Relaxed structures: Fd-3m LiGa(111) on Ibam SiS2(100)

7 cells of LiGa(111) on 2 of SiS2(100), with [12-3] along [01-1]; the film is strained by −3.8% and −4.5% in the plane and +0.8% along its normal. The learned potential PET-MAD placed the film on the substrate, for up to three pairs of terminations. DFT then relaxed up to 6 Å on each side of the interface, with the rest of the substrate held and the rest of the film rigid, and the same atoms of each slab alone.

The interface (56 Ga, 56 Li, 56 S and 28 Si atoms), relaxed in r2SCAN+rVV10:
196
Lattice="5.5245 9.4937 0 -5.5245 9.4937 0 0 0 50.4" pbc="T T F"
S 0.016 1.127 7.642
S -2.745 8.351 7.633
S 2.779 8.351 7.633
S 0.016 10.62 7.642
Si -4.126 9.482 8.801
Si -1.364 9.481 8.801
Si 1.398 9.482 8.801
Si 4.161 9.481 8.801
S 0.018 8.331 9.948
S 0.018 17.824 9.948
S -2.745 10.623 9.956
S 2.78 10.623 9.956
S 0.009 3.622 10.498
S -2.753 5.869 10.504
S 2.771 5.869 10.504
S 0.009 13.116 10.498
Si -1.373 4.742 11.674
Si 1.39 4.743 11.674
Si -1.373 14.235 11.674
Si 1.39 14.236 11.674
S 0.009 5.869 12.843
S -2.753 13.1 12.834
S 2.772 13.1 12.834
S 0.009 15.363 12.843
S 0 1.128 13.303
S -2.762 8.365 13.303
S 2.762 8.365 13.303
S 0 10.622 13.303
Si -4.143 9.494 14.47
Si -1.381 9.494 14.47
Si 1.381 9.494 14.47
Si 4.143 9.494 14.47
S 0 8.365 15.637
S -2.762 10.622 15.637
S 2.762 10.622 15.637
S 0 17.859 15.637
S 0 3.619 16.093
S -2.762 5.875 16.093
S 2.762 5.875 16.093
S 0 13.112 16.093
Si -1.381 4.747 17.26
Si 1.381 4.747 17.26
Si -1.381 14.24 17.26
Si 1.381 14.241 17.26
S 0 5.875 18.427
S -2.762 13.112 18.427
S 2.762 13.112 18.427
S 0 15.369 18.427
S 0 1.128 18.882
S -2.762 8.365 18.882
S 2.762 8.365 18.882
S 0 10.622 18.882
Si -4.143 9.494 20.05
Si -1.381 9.494 20.05
Si 1.381 9.494 20.05
Si 4.143 9.494 20.05
S 0 8.365 21.217
S -2.762 10.622 21.217
S 2.762 10.622 21.217
S 0 17.859 21.217
S -0.034 3.6 21.627
S 2.722 5.84 21.619
S -2.798 5.868 21.6
S -0.041 13.093 21.61
Si -1.421 4.741 22.778
Si 1.342 4.727 22.805
Si -1.42 14.211 22.793
Si 1.343 14.232 22.767
S 2.72 13.109 23.94
S -0.045 5.849 23.975
S -2.801 13.115 23.997
S -0.037 15.336 23.96
S 2.674 8.391 24.282
S -0.186 10.617 24.361
S -0.012 1.154 24.457
S -2.867 8.217 24.464
Si 1.279 9.517 25.437
Si 4.034 9.507 25.475
Si -4.238 9.388 25.603
Si -1.471 9.405 25.57
S 2.648 10.746 26.537
S -0.211 17.716 26.608
S 0.013 8.344 26.704
S -2.853 10.488 26.834
Li 0.877 6.704 28.826
Li 0.157 2.637 28.94
Li -3.01 5.336 28.95
Li 1.781 10.707 28.921
Li -1.43 13.469 28.866
Li -2.252 9.375 28.968
Li -0.636 17.565 29.019
Ga 1.734 4.44 30.079
Ga -1.44 7.136 30.139
Ga 2.505 8.466 30.136
Ga -0.63 11.204 30.086
Ga 3.32 12.561 30.129
Ga 0.15 15.269 30.118
Ga -4.585 9.871 30.2
Ga -0.64 4.883 30.802
Ga 3.31 6.231 30.823
Ga -3.811 7.595 30.82
Ga 0.139 8.953 30.816
Ga 4.081 10.303 30.805
Ga -3.001 11.685 30.808
Ga 0.944 13.018 30.774
Li 0.156 2.621 31.81
Li -3.001 5.328 31.805
Li 0.945 6.688 31.773
Li -2.221 9.409 31.809
Li 1.736 10.764 31.798
Li -1.4 13.471 31.786
Li -0.638 17.543 31.831
Li 1.755 4.431 32.774
Li -1.41 7.139 32.806
Li 2.52 8.491 32.806
Li -4.572 9.855 32.848
Li -0.62 11.21 32.783
Li 3.323 12.564 32.809
Li 0.166 15.275 32.801
Ga -0.605 4.879 33.748
Ga -2.974 11.664 33.746
Ga 0.967 13.016 33.748
Ga 3.336 6.234 33.751
Ga -3.771 7.591 33.75
Ga 0.172 8.95 33.75
Ga 4.115 10.302 33.751
Ga 0.185 2.621 34.617
Ga -2.972 5.334 34.617
Ga 0.974 6.69 34.617
Ga -2.183 9.403 34.617
Ga 1.764 10.759 34.617
Ga -1.393 13.471 34.617
Ga -0.604 17.54 34.617
Li 1.764 4.429 35.517
Li -1.392 7.142 35.517
Li 2.554 8.498 35.517
Li -4.549 9.854 35.517
Li -0.603 11.211 35.517
Li 3.343 12.567 35.517
Li 0.186 15.279 35.517
Li -0.603 4.882 36.408
Li 3.343 6.238 36.408
Li -3.76 7.594 36.408
Li 0.186 8.951 36.408
Li 4.132 10.307 36.408
Li -2.971 11.663 36.408
Li 0.976 13.019 36.408
Ga 0.186 2.621 37.309
Ga -2.971 5.333 37.309
Ga 0.975 6.69 37.309
Ga -2.182 9.402 37.309
Ga 1.764 10.758 37.309
Ga -1.392 13.471 37.309
Ga -0.603 17.54 37.309
Ga 1.766 4.427 38.173
Ga -1.391 7.139 38.173
Ga 2.555 8.495 38.173
Ga -4.548 9.852 38.173
Ga -0.602 11.208 38.173
Ga 3.345 12.564 38.173
Ga 0.188 15.277 38.173
Li -0.597 4.876 39.108
Li 3.349 6.232 39.108
Li -3.754 7.588 39.108
Li 0.192 8.944 39.108
Li 4.138 10.301 39.108
Li -2.965 11.657 39.108
Li 0.981 13.013 39.108
Li 0.201 2.612 40.05
Li -2.956 5.325 40.05
Li 0.99 6.681 40.05
Li -2.167 9.393 40.05
Li 1.779 10.75 40.05
Li -1.378 13.462 40.05
Li -0.588 17.531 40.05
Ga 1.783 4.417 41.011
Ga -1.374 7.13 41.011
Ga 2.572 8.486 41.011
Ga -4.531 9.842 41.011
Ga -0.585 11.198 41.011
Ga 3.361 12.555 41.011
Ga 0.204 15.267 41.011
Ga -0.583 4.867 41.742
Ga 3.364 6.224 41.742
Ga -3.739 7.58 41.742
Ga 0.207 8.936 41.742
Ga 4.153 10.292 41.742
Ga -2.95 11.649 41.742
Ga 0.996 13.005 41.742
Li 0.212 2.607 42.849
Li -2.945 5.319 42.849
Li 1.001 6.676 42.849
Li -2.156 9.388 42.849
Li 1.791 10.744 42.849
Li -1.366 13.457 42.849
Li -0.577 17.525 42.849

The strained slab of Fd-3m LiGa(111) alone (56 Ga and 56 Li atoms), relaxed in r2SCAN+rVV10:
112
Lattice="5.5245 9.4937 0 -5.5245 9.4937 0 0 0 26.88" pbc="T T F"
Li 0.133 2.6 6.437
Li -3.024 5.312 6.437
Li 0.922 6.668 6.436
Li -2.235 9.38 6.437
Li 1.712 10.737 6.437
Li -1.446 13.449 6.437
Li -0.657 17.518 6.437
Ga 1.718 4.408 7.606
Ga -1.439 7.12 7.606
Ga 2.507 8.476 7.606
Ga -4.596 9.832 7.606
Ga -0.65 11.188 7.605
Ga 3.297 12.545 7.606
Ga 0.139 15.257 7.606
Ga -0.653 4.867 8.32
Ga 3.293 6.224 8.32
Ga -3.81 7.58 8.318
Ga 0.136 8.936 8.319
Ga 4.082 10.292 8.317
Ga -3.021 11.649 8.318
Ga 0.925 13.005 8.318
Li 0.148 2.606 9.293
Li -3.01 5.319 9.293
Li 0.937 6.676 9.293
Li -2.221 9.388 9.293
Li 1.727 10.744 9.294
Li -1.431 13.456 9.294
Li -0.641 17.526 9.293
Li 1.734 4.411 10.284
Li -1.422 7.123 10.284
Li 2.524 8.48 10.285
Li -4.579 9.836 10.286
Li -0.633 11.192 10.284
Li 3.313 12.549 10.284
Li 0.156 15.261 10.284
Ga -0.621 4.862 11.233
Ga 3.325 6.218 11.233
Ga -3.778 7.574 11.233
Ga 0.168 8.931 11.233
Ga 4.114 10.287 11.233
Ga -2.988 11.643 11.233
Ga 0.958 12.999 11.233
Ga 0.175 2.603 12.098
Ga -2.981 5.315 12.098
Ga 0.965 6.672 12.098
Ga -2.192 9.384 12.098
Ga 1.754 10.74 12.098
Ga -1.403 13.453 12.098
Ga -0.614 17.522 12.098
Li 1.755 4.411 12.998
Li -1.402 7.124 12.998
Li 2.544 8.48 12.998
Li -4.559 9.836 12.998
Li -0.613 11.192 12.998
Li 3.333 12.549 12.998
Li 0.176 15.261 12.998
Li -0.613 4.863 13.89
Li 3.333 6.22 13.89
Li -3.77 7.576 13.89
Li 0.176 8.932 13.89
Li 4.123 10.288 13.89
Li -2.98 11.645 13.89
Li 0.966 13.001 13.89
Ga 0.176 2.603 14.79
Ga -2.981 5.315 14.79
Ga 0.965 6.671 14.79
Ga -2.191 9.384 14.79
Ga 1.755 10.74 14.79
Ga -1.402 13.452 14.79
Ga -0.613 17.521 14.79
Ga 1.756 4.408 15.654
Ga -1.401 7.121 15.654
Ga 2.546 8.477 15.654
Ga -4.557 9.833 15.654
Ga -0.611 11.189 15.654
Ga 3.335 12.546 15.654
Ga 0.178 15.258 15.654
Li -0.607 4.857 16.59
Li 3.339 6.213 16.59
Li -3.764 7.57 16.59
Li 0.182 8.926 16.59
Li 4.128 10.282 16.59
Li -2.975 11.638 16.59
Li 0.971 12.995 16.59
Li 0.191 2.594 17.531
Li -2.966 5.306 17.531
Li 0.98 6.663 17.531
Li -2.177 9.375 17.531
Li 1.77 10.731 17.531
Li -1.387 13.444 17.531
Li -0.598 17.512 17.531
Ga 1.773 4.399 18.493
Ga -1.384 7.111 18.493
Ga 2.562 8.468 18.493
Ga -4.541 9.824 18.493
Ga -0.595 11.18 18.493
Ga 3.351 12.536 18.493
Ga 0.194 15.249 18.493
Ga -0.592 4.849 19.224
Ga 3.354 6.205 19.224
Ga -3.749 7.561 19.224
Ga 0.197 8.918 19.224
Ga 4.143 10.274 19.224
Ga -2.96 11.63 19.224
Ga 0.986 12.986 19.224
Li 0.202 2.588 20.33
Li -2.955 5.301 20.33
Li 0.992 6.657 20.33
Li -2.165 9.37 20.33
Li 1.781 10.726 20.33
Li -1.376 13.438 20.33
Li -0.587 17.507 20.33
